Relaxed surfaces of Bi3Ga5O12 (Ia-3d)

Miller indices refer to the conventional cell with roughly a = 12.7 Å. A slab's termination, or an adsorbate's site, needn't be the most stable one. Unless it was free, the lattice is the bulk crystal's, which may come from another functional.

A (100) slab (24 Bi, 40 Ga and 96 O atoms), relaxed in r2SCAN with the first 68 atoms held:
160
Lattice="12.5339 0 0 0 12.5339 0 0 0 26.9939" pbc="T T F"
O 10.681 0.389 11.285
O 1.853 5.878 11.285
O 8.12 6.656 11.285
O 4.414 12.145 11.285
O 0.645 1.853 11.541
O 11.889 4.414 11.541
O 5.622 8.12 11.541
O 6.912 10.681 11.541
Ga 0 0 11.93
Ga 6.267 0 11.93
Bi 3.133 1.567 11.93
Ga 9.4 1.567 11.93
Ga 3.133 4.7 11.93
Bi 9.4 4.7 11.93
Ga 0 6.267 11.93
Ga 6.267 6.267 11.93
Bi 3.133 7.834 11.93
Ga 9.4 7.834 11.93
Ga 3.133 10.967 11.93
Bi 9.4 10.967 11.93
O 5.622 1.853 12.319
O 6.912 4.414 12.319
O 0.645 8.12 12.319
O 11.889 10.681 12.319
O 8.12 0.389 12.575
O 4.414 5.878 12.575
O 10.681 6.656 12.575
O 1.853 12.145 12.575
O 10.045 2.744 13.211
O 2.489 3.523 13.211
O 8.756 9.011 13.211
O 3.778 9.79 13.211
Bi 0 3.133 13.497
Ga 6.267 3.133 13.497
Ga 0 9.4 13.497
Bi 6.267 9.4 13.497
O 12.145 0.645 13.783
O 0.389 5.622 13.783
O 6.656 6.912 13.783
O 5.878 11.889 13.783
O 3.523 1.281 14.419
O 9.011 4.986 14.419
O 2.744 7.548 14.419
O 9.79 11.253 14.419
O 7.548 2.489 14.674
O 4.986 3.778 14.674
O 11.253 8.756 14.674
O 1.281 10.045 14.674
Bi 1.567 0 15.064
Ga 4.7 0 15.064
Bi 7.834 0 15.064
Ga 10.967 0 15.064
Ga 3.133 3.133 15.064
Ga 9.4 3.133 15.064
Ga 1.567 6.267 15.064
Bi 4.7 6.267 15.064
Ga 7.834 6.267 15.064
Bi 10.967 6.267 15.064
Ga 3.133 9.4 15.064
Ga 9.4 9.4 15.064
O 1.281 2.489 15.453
O 11.253 3.778 15.453
O 4.986 8.756 15.453
O 7.548 10.045 15.453
O 9.79 1.281 15.709
O 2.744 4.986 15.709
O 9.011 7.548 15.709
O 3.523 11.253 15.709
O 5.778 5.793 7.314
Bi 12.526 3.111 7.36
Ga 6.038 4.032 7.543
O 6.646 11.875 7.637
O 0.47 0.982 7.675
O 12.109 5.357 7.674
O 7.717 3.79 8.115
O 4.941 2.757 8.169
O 2.728 11.24 8.238
O 9.101 1.304 8.298
O 9.786 7.548 8.348
O 3.303 4.951 8.379
O 1.397 8.663 8.511
O 11.089 10.155 8.481
Bi 4.847 12.209 8.706
Ga 1.643 0.105 8.783
Ga 7.836 0.058 8.759
Ga 4.655 6.142 8.777
Ga 10.948 6.181 8.802
Bi 1.505 6.434 8.785
Bi 10.983 12.357 8.815
Ga 9.256 3.067 8.921
Bi 7.863 6.503 8.905
O 11.206 2.785 9.024
Ga 3.225 3.181 8.982
O 1.237 3.53 9.042
Ga 9.447 9.358 9.008
Ga 3.052 9.491 8.968
O 7.626 8.744 9.242
O 4.886 10.071 9.247
O 3.635 7.582 9.269
O 2.836 1.374 9.466
O 9.646 4.994 9.47
O 8.995 11.29 9.485
O 0.391 11.93 10.043
O 6.635 0.71 10.113
O 5.909 5.676 10.082
O 12.147 6.876 10.077
Bi 0.006 9.418 10.117
Ga 6.259 9.41 10.289
Bi 6.282 2.992 10.444
Ga 12.511 3.123 10.367
O 8.682 2.754 10.713
O 3.878 3.51 10.743
O 2.433 9.775 10.747
O 10.093 9.022 10.757
O 5.846 0.691 16.264
O 6.644 5.638 16.267
O 0.372 7.037 16.279
O 12.159 11.78 16.312
Bi 0.093 9.347 16.523
Ga 6.265 9.392 16.614
Ga 12.527 3.088 16.72
Bi 6.25 3.182 16.921
O 2.417 9.072 16.883
O 9.969 9.767 16.919
O 3.78 2.806 16.961
O 8.881 3.557 16.987
O 8.008 12.128 17.427
O 1.929 0.424 17.492
O 4.389 6.738 17.47
O 0.739 4.408 17.721
O 11.85 1.748 17.79
O 10.827 6.05 17.866
O 5.747 10.666 17.94
Ga 0.07 0.106 17.979
Ga 6.27 0.182 18.01
Ga 0.185 6.119 18.002
Ga 6.239 6.172 18.019
O 6.643 8.136 17.985
Bi 3.222 10.966 18.142
Ga 9.193 10.994 18.138
Ga 3.066 7.793 18.18
Ga 3.229 1.543 18.278
Bi 9.406 7.974 18.292
Bi 9.378 1.868 18.366
Bi 3.146 4.486 18.376
Ga 9.392 4.835 18.364
O 7.03 1.807 18.529
O 5.489 4.541 18.527
O 4.493 0.251 18.707
O 8.047 6.037 18.692
O 1.584 6.937 18.827
O 0.729 11.14 18.958
O 10.684 11.741 18.971
O 11.332 8.63 19.297
O 3.96 9.023 19.264
O 8.336 9.845 19.312
Ga 11.728 10.322 19.435
O 2.78 2.751 19.503
O 9.808 3.541 19.526
Bi 6.157 9.388 19.636

A (110) slab (24 Bi, 40 Ga and 96 O atoms), relaxed in r2SCAN with the first 88 atoms held:
160
Lattice="10.8547 0 0 -3.6182 10.2339 0 0 0 32.1857" pbc="T T F"
O 2.282 4.493 11.481
O -0.473 5.741 11.481
Ga 1.809 2.558 11.661
Ga 7.236 2.558 11.661
Ga 0 7.675 11.661
Ga 5.427 7.675 11.661
O 1.336 0.624 11.842
O 0.473 9.61 11.842
O 8.159 4.176 12.393
O 4.505 6.058 12.393
O 5.57 3.26 12.515
O 7.094 6.974 12.515
O 0.142 2.947 12.696
O 1.667 7.287 12.696
Bi 9.95 0.64 12.769
Ga -0.905 4.477 12.769
Ga 2.714 5.757 12.769
Bi 2.714 9.594 12.769
O 7.709 1.435 13.247
O 4.955 8.799 13.247
O 2.731 2.383 13.427
O -0.922 7.851 13.427
Bi 2.714 0 13.877
Ga 4.523 2.558 13.877
Bi 6.332 5.117 13.877
Ga -2.714 7.675 13.877
O 4.955 0.811 14.327
O -3.146 9.423 14.327
O -0.592 5.046 14.508
O 2.401 5.188 14.508
Ga 8.141 1.919 14.985
Bi 0.905 3.198 14.985
Bi 0.905 7.036 14.985
Ga 4.523 8.315 14.985
O 9.933 1.442 15.058
O 2.731 8.792 15.058
O 4.835 3.78 15.239
O 7.828 6.454 15.239
O 7.828 3.709 15.362
O 4.835 6.525 15.362
O 1.667 1.091 15.912
O 0.142 9.143 15.912
Ga 0 0 16.093
Ga 5.427 0 16.093
Ga -1.809 5.117 16.093
Ga 3.618 5.117 16.093
O 7.094 1.091 16.274
O 5.57 9.143 16.274
O 2.401 3.709 16.824
O -0.592 6.525 16.824
O -0.592 3.78 16.947
O 2.401 6.454 16.947
O 4.505 1.442 17.128
O -2.696 8.792 17.128
Ga 2.714 1.919 17.201
Bi 6.332 3.198 17.201
Bi 6.332 7.036 17.201
Ga -0.905 8.315 17.201
O 4.835 5.046 17.678
O 7.828 5.188 17.678
O 10.382 0.811 17.859
O 2.282 9.423 17.859
Bi 8.141 0 18.309
Ga -0.905 2.558 18.309
Bi 0.905 5.117 18.309
Ga 2.714 7.675 18.309
O 8.159 2.383 18.758
O 4.505 7.851 18.758
O 2.282 1.435 18.939
O -0.473 8.799 18.939
Bi 4.523 0.64 19.416
Ga 4.523 4.477 19.416
Ga 8.141 5.757 19.416
Bi -2.714 9.594 19.416
O 5.57 2.947 19.489
O 7.094 7.287 19.489
O 0.142 3.26 19.67
O 1.667 6.974 19.67
O 2.731 4.176 19.793
O -0.922 6.058 19.793
O 6.764 0.624 20.343
O 5.9 9.61 20.343
Ga 1.809 2.558 20.524
Ga 7.236 2.558 20.524
Ga 0 7.675 20.524
Ga 5.427 7.675 20.524
O 7.709 4.493 20.705
O 4.955 5.741 20.705
O 6.914 1.901 7.563
O 1.621 3.944 7.568
O 6.776 5.116 7.714
O 5.973 8.112 7.704
Ga 8.594 5.163 7.799
O -0.903 6.27 7.778
O 2.562 8.635 7.981
Bi 0.408 8.583 8.051
Bi 2.605 2.225 8.233
O 9.509 0.801 8.327
Ga 6.215 3.339 8.335
O 4.399 3.434 8.369
Ga 5.554 6.543 8.428
O 9.473 3.835 8.716
Ga 6.722 9.428 8.655
Bi 7.299 0.336 8.849
O -2.346 9.869 8.797
O 4.295 0.24 8.858
O 3.797 6.107 8.878
Bi 0.611 4.923 9.083
Ga 9.89 2.184 9.482
Ga 2.907 7.585 9.501
O 0.791 2.654 9.895
O 1.03 7.563 9.86
O 6.724 3.638 10.105
O 6.041 6.485 10.225
O 3.322 2.192 10.535
Ga 4.408 0.71 10.604
Bi 4.467 4.402 10.576
Ga -2.44 9.533 10.601
Bi 8.149 5.936 10.75
O 6.546 9.175 10.675
O -1.631 7.927 10.75
O 6.203 1.007 10.91
O 8.848 1.762 10.913
O 3.801 8.399 10.866
O 0.776 1.007 21.276
O 3.421 1.762 21.272
O -1.626 8.399 21.32
Bi 2.721 5.936 21.436
O 3.797 7.927 21.435
O 1.119 9.175 21.511
Ga 9.836 0.71 21.582
Bi -0.961 4.402 21.609
Ga 2.987 9.533 21.585
O 8.75 2.192 21.651
O 0.614 6.485 21.961
O 1.296 3.638 22.081
O 6.218 2.654 22.291
O 6.458 7.563 22.326
Ga 4.463 2.184 22.703
Ga -2.52 7.585 22.684
Bi 6.038 4.923 23.103
O 9.723 0.24 23.327
Bi 1.872 0.336 23.337
O -1.63 6.107 23.307
O 3.082 9.869 23.389
O 4.046 3.835 23.47
Ga 1.294 9.428 23.53
O -1.028 3.434 23.816
Ga 0.126 6.543 23.758
O 4.082 0.801 23.859
Ga 0.788 3.339 23.85
Bi 8.033 2.225 23.952
Bi 5.836 8.583 24.134
O -2.865 8.635 24.204
Ga 3.167 5.163 24.386
O 4.525 6.27 24.408
O 1.348 5.116 24.472
O 0.546 8.112 24.482
O 1.487 1.901 24.623
O 7.048 3.944 24.618

A (100) slab (24 Bi, 40 Ga and 96 O atoms), relaxed in r2SCAN with the first 84 atoms held:
160
Lattice="12.5339 0 0 0 12.5339 0 0 0 29.349" pbc="T T F"
Ga 0 3.133 11.541
Bi 6.267 3.133 11.541
Bi 0 9.4 11.541
Ga 6.267 9.4 11.541
O 3.778 2.744 11.827
O 8.756 3.523 11.827
O 2.489 9.011 11.827
O 10.045 9.79 11.827
O 1.853 0.389 12.463
O 10.681 5.878 12.463
O 4.414 6.656 12.463
O 8.12 12.145 12.463
O 11.889 1.853 12.719
O 0.645 4.414 12.719
O 6.912 8.12 12.719
O 5.622 10.681 12.719
Ga 0 0 13.108
Ga 6.267 0 13.108
Ga 3.133 1.567 13.108
Bi 9.4 1.567 13.108
Bi 3.133 4.7 13.108
Ga 9.4 4.7 13.108
Ga 0 6.267 13.108
Ga 6.267 6.267 13.108
Ga 3.133 7.834 13.108
Bi 9.4 7.834 13.108
Bi 3.133 10.967 13.108
Ga 9.4 10.967 13.108
O 6.912 1.853 13.497
O 5.622 4.414 13.497
O 11.889 8.12 13.497
O 0.645 10.681 13.497
O 4.414 0.389 13.753
O 8.12 5.878 13.753
O 1.853 6.656 13.753
O 10.681 12.145 13.753
O 2.489 2.744 14.389
O 10.045 3.523 14.389
O 3.778 9.011 14.389
O 8.756 9.79 14.389
Bi 0 3.133 14.674
Ga 6.267 3.133 14.674
Ga 0 9.4 14.674
Bi 6.267 9.4 14.674
O 0.389 0.645 14.96
O 12.145 5.622 14.96
O 5.878 6.912 14.96
O 6.656 11.889 14.96
O 9.011 1.281 15.596
O 3.523 4.986 15.596
O 9.79 7.548 15.596
O 2.744 11.253 15.596
O 4.986 2.489 15.852
O 7.548 3.778 15.852
O 1.281 8.756 15.852
O 11.253 10.045 15.852
Ga 1.567 0 16.241
Bi 4.7 0 16.241
Ga 7.834 0 16.241
Bi 10.967 0 16.241
Ga 3.133 3.133 16.241
Ga 9.4 3.133 16.241
Bi 1.567 6.267 16.241
Ga 4.7 6.267 16.241
Bi 7.834 6.267 16.241
Ga 10.967 6.267 16.241
Ga 3.133 9.4 16.241
Ga 9.4 9.4 16.241
O 11.253 2.489 16.63
O 1.281 3.778 16.63
O 7.548 8.756 16.63
O 4.986 10.045 16.63
O 2.744 1.281 16.886
O 9.79 4.986 16.886
O 3.523 7.548 16.886
O 9.011 11.253 16.886
O 6.656 0.645 17.522
O 5.878 5.622 17.522
O 12.145 6.912 17.522
O 0.389 11.889 17.522
Ga 0 3.133 17.808
Bi 6.267 3.133 17.808
Bi 0 9.4 17.808
Ga 6.267 9.4 17.808
O 0.008 7.682 7.78
O 12.526 11.119 7.78
Ga 0 9.4 8.265
Bi 0 3.133 8.476
O 11.885 1.048 8.804
O 0.648 5.219 8.804
O 6.81 6.944 8.802
O 5.724 11.857 8.802
O 3.761 1.651 9.242
O 8.773 4.616 9.242
Bi 11.437 6.69 9.269
O 2.915 7.574 9.329
O 9.618 11.227 9.329
Bi 1.097 12.111 9.269
O 11.186 8.945 9.604
O 1.348 9.856 9.604
Ga 10.717 0.067 9.841
Ga 1.817 6.2 9.841
Bi 5.026 6.653 9.831
Bi 7.508 12.147 9.831
Ga 4.529 0.099 9.922
Ga 8.005 6.168 9.922
Ga 3.148 9.342 10.111
Ga 9.386 9.459 10.111
O 1.186 2.595 10.193
Ga 3.006 2.991 10.154
Ga 9.528 3.276 10.154
O 11.348 3.672 10.193
O 4.958 8.736 10.44
O 7.576 10.065 10.44
O 9.574 1.44 10.46
O 2.96 4.827 10.46
O 9.085 7.561 10.551
O 3.449 11.24 10.551
O 0.417 6.91 11.006
O 12.117 11.891 11.006
O 5.838 0.708 11.281
O 6.696 5.559 11.281
O 8.719 2.824 18.018
O 3.815 3.442 18.018
O 10.05 9.034 18.104
O 2.484 9.767 18.104
O 8.093 6.587 18.698
O 4.441 12.214 18.698
O 0.678 1.818 18.916
O 11.856 4.449 18.916
O 5.89 8.125 19.119
O 6.644 10.676 19.119
Ga 0.324 0.01 19.314
Ga 6.195 0.142 19.294
Ga 6.339 6.125 19.294
Ga 12.21 6.257 19.314
Bi 3.222 7.884 19.347
Bi 9.312 10.917 19.347
Ga 9.347 7.739 19.381
Ga 3.187 11.062 19.381
Bi 2.919 2.173 19.461
Bi 9.615 4.094 19.461
O 1.139 7.334 19.544
O 11.395 11.467 19.544
O 5.702 1.872 19.845
O 6.832 4.395 19.845
O 10.687 6.786 20.113
O 1.847 12.015 20.113
O 7.823 0.023 20.343
O 10.161 2.2 20.343
O 2.373 4.066 20.343
O 4.711 6.244 20.343
O 8.495 9.043 20.417
O 4.039 9.758 20.417
Bi 6.267 9.4 20.797
Ga 8.645 1.52 20.946
Ga 3.889 4.747 20.946
Ga 6.267 3.133 21.161
O 7.703 2.529 22.048
O 4.831 3.738 22.048

A (211) slab (24 Bi, 40 Ga and 96 O atoms), relaxed in r2SCAN with the first 66 atoms held:
160
Lattice="10.8547 0 0 0 17.7257 0 0 0 25.2754" pbc="T T F"
O 6.645 3.7 10.557
O 1.217 5.163 10.557
O 2.282 10.448 10.583
O 4.505 12.259 10.591
O 9.933 14.329 10.591
O 7.709 16.14 10.583
O 8.903 0.854 11.006
O 3.476 8.009 11.006
Bi 2.714 3.324 11.068
Bi 8.141 5.539 11.068
Ga 2.714 12.186 11.068
Ga 8.141 14.402 11.068
O 3.476 1.035 11.319
O 8.903 7.828 11.319
O 8.159 10.629 11.532
O 2.731 15.96 11.532
Ga 1.809 0 11.707
Ga 7.236 0 11.707
Ga 9.95 2.216 11.707
Ga 4.523 6.647 11.707
Ga 1.809 8.863 11.707
Ga 7.236 8.863 11.707
Ga 9.95 11.079 11.707
Ga 4.523 15.51 11.707
O 0.887 1.766 11.883
O 6.314 7.097 11.883
O 5.57 9.898 12.096
O 0.142 16.691 12.096
Ga 6.332 3.324 12.347
Ga 0.905 5.539 12.347
Bi 6.332 12.186 12.347
Bi 0.905 14.402 12.347
O 0.142 9.717 12.409
O 5.57 16.872 12.409
O 6.764 1.585 12.831
O 4.54 3.397 12.824
O 9.968 5.466 12.824
O 1.336 7.278 12.831
O 10.263 12.44 12.928
O 2.401 12.563 12.857
O 7.828 14.025 12.857
O 4.835 14.148 12.928
O 1.952 4.251 13.175
O 7.379 4.612 13.175
O 2.731 9.594 13.324
O 8.159 16.994 13.324
O 9.518 2.665 13.455
O 4.091 6.197 13.455
O 2.282 0.181 13.642
Bi 4.523 1.108 13.626
Bi 9.95 7.755 13.626
O 7.709 8.682 13.642
Ga 4.523 9.971 13.626
Ga 9.95 16.618 13.626
O 4.835 11.709 14.195
O 10.263 14.879 14.195
Bi 0.905 2.216 14.266
Ga 3.618 4.431 14.266
Ga 9.046 4.431 14.266
Bi 6.332 6.647 14.266
Bi 0.905 11.079 14.266
O 7.828 11.709 14.337
Ga 3.618 13.294 14.266
Ga 9.046 13.294 14.266
O 2.401 14.879 14.337
Bi 6.332 15.51 14.266
O 0.988 12.286 7.721
Ga 2.777 12.391 7.739
Ga 8.205 14.197 7.739
O 6.415 14.302 7.721
O 3.26 10.688 7.895
O 8.688 15.9 7.895
O 9.265 12.83 8.023
O 3.837 13.759 8.023
O 9.829 1.075 8.313
O 4.402 7.788 8.313
O 5.976 11.505 8.472
O 0.548 15.083 8.472
O 9.668 9.189 8.636
O 4.24 17.4 8.636
Bi 0.845 10.207 8.692
Bi 6.273 16.381 8.692
O 1.05 3.198 8.783
O 6.478 5.665 8.783
Ga 0.624 1.46 8.896
Ga 6.052 7.403 8.896
Bi 8.09 11.079 9.122
Ga 0.045 13.321 9.077
Ga 5.473 13.267 9.077
Bi 2.662 15.51 9.122
O 4.335 2.858 9.2
O 9.763 6.005 9.2
Bi 8.109 1.975 9.261
Bi 2.682 6.887 9.261
Ga 5.353 4.355 9.435
Ga 10.781 4.508 9.435
Bi 4.605 10.179 9.543
Bi 10.032 16.409 9.543
O 1.422 0.07 9.677
O 6.849 8.793 9.677
Ga 4.513 1.054 9.765
Ga 9.94 7.808 9.765
O 10.519 11.552 9.982
O 5.092 15.037 9.982
O 6.38 0.745 10.073
O 0.952 8.117 10.073
O 7.244 13.117 10.097
O 1.816 13.472 10.097
O 9.506 3.467 10.382
O 4.079 5.396 10.382
O 10.484 0.351 14.592
O 5.057 8.512 14.592
Bi 8.163 1.144 14.902
Bi 2.736 7.718 14.902
Ga 8.021 10.03 14.945
Ga 2.593 16.558 14.945
O 3.2 2.613 15.031
O 8.627 6.25 15.031
O 9.808 9.569 15.11
O 4.38 17.02 15.11
O 10.597 4.218 15.466
O 5.17 4.644 15.466
O 2.519 12.091 15.472
O 10.358 12.594 15.499
O 4.931 13.994 15.499
O 7.947 14.497 15.472
O 5.972 1.54 15.628
O 8.06 3.328 15.616
O 2.633 5.535 15.616
O 0.544 7.323 15.628
Ga 6.306 3.322 16.223
Ga 0.879 5.54 16.223
O 6.758 10.155 16.286
O 1.331 16.434 16.286
Ga 0.1 0.018 16.454
Ga 5.528 8.845 16.454
Bi 5.972 12.424 16.474
Bi 0.545 14.164 16.474
Ga 5.249 0.033 16.631
O 1.034 1.605 16.561
O 6.461 7.258 16.561
Ga 10.677 8.83 16.631
O 1.238 9.99 16.589
O 6.666 16.599 16.589
Ga 2.964 10.754 16.739
Ga 8.391 15.835 16.739
O 3.735 8.996 16.765
O 9.162 17.593 16.765
Ga 2.863 2.044 16.891
Ga 8.29 6.819 16.891
O 3.863 0.687 17.532
O 9.291 8.176 17.532
O 4.38 11.59 17.507
O 9.807 14.999 17.507
Bi 9.718 3.882 17.647
Bi 4.29 4.981 17.647
O 2.791 3.624 17.758
O 8.218 5.239 17.758
O 5.716 3.517 17.898
O 0.288 5.346 17.898
